Relaxed crystal structures

Pd4GeSb (Pnma), relaxed in r2SCAN+rVV10:
{"group": "Pnma", "cell": {"a": 6.894, "b": 3.444, "c": 16.245}, "sites": [["Pd", "4c", 0.0172, 0.25, 0.0674], ["Pd", "4c", 0.0511, 0.25, 0.7924], ["Pd", "4c", 0.1251, 0.25, 0.5504], ["Pd", "4c", 0.129, 0.25, 0.3446], ["Ge", "4c", 0.2494, 0.25, 0.9444], ["Sb", "4c", 0.2607, 0.25, 0.1888]]}

NiGeSb (P21/c), relaxed in r2SCAN+rVV10:
{"group": "P2_1/c", "cell": {"a": 6.296, "b": 6.184, "c": 6.32, "beta": 119.88}, "sites": [["Ni", "4e", 0.2185, 0.0054, 0.0021], ["Ge", "4e", 0.1511, 0.148, 0.3133], ["Sb", "4e", 0.3432, 0.6275, 0.195]]}

PdGeSb (P21/c), relaxed in r2SCAN+rVV10:
{"group": "P2_1/c", "cell": {"a": 6.576, "b": 6.473, "c": 6.579, "beta": 120}, "sites": [["Pd", "4e", 0.2224, 0.007, 0.0019], ["Ge", "4e", 0.1557, 0.1408, 0.3234], ["Sb", "4e", 0.3376, 0.6258, 0.1848]]}

PdGeSb (Pbca), relaxed in r2SCAN+rVV10:
{"group": "Pbca", "cell": {"a": 6.471, "b": 6.536, "c": 11.393}, "sites": [["Pd", "8c", 0.0015, 0.891, 0.1103], ["Ge", "8c", 0.1476, 0.2431, 0.0781], ["Sb", "8c", 0.62, 0.0129, 0.1725]]}

NiGeSb (Pbca), relaxed in r2SCAN+rVV10:
{"group": "Pbca", "cell": {"a": 6.188, "b": 6.286, "c": 10.887}, "sites": [["Ni", "8c", -0.0019, 0.8932, 0.108], ["Ge", "8c", 0.16, 0.2325, 0.0756], ["Sb", "8c", 0.6194, 0.0184, 0.1752]]}
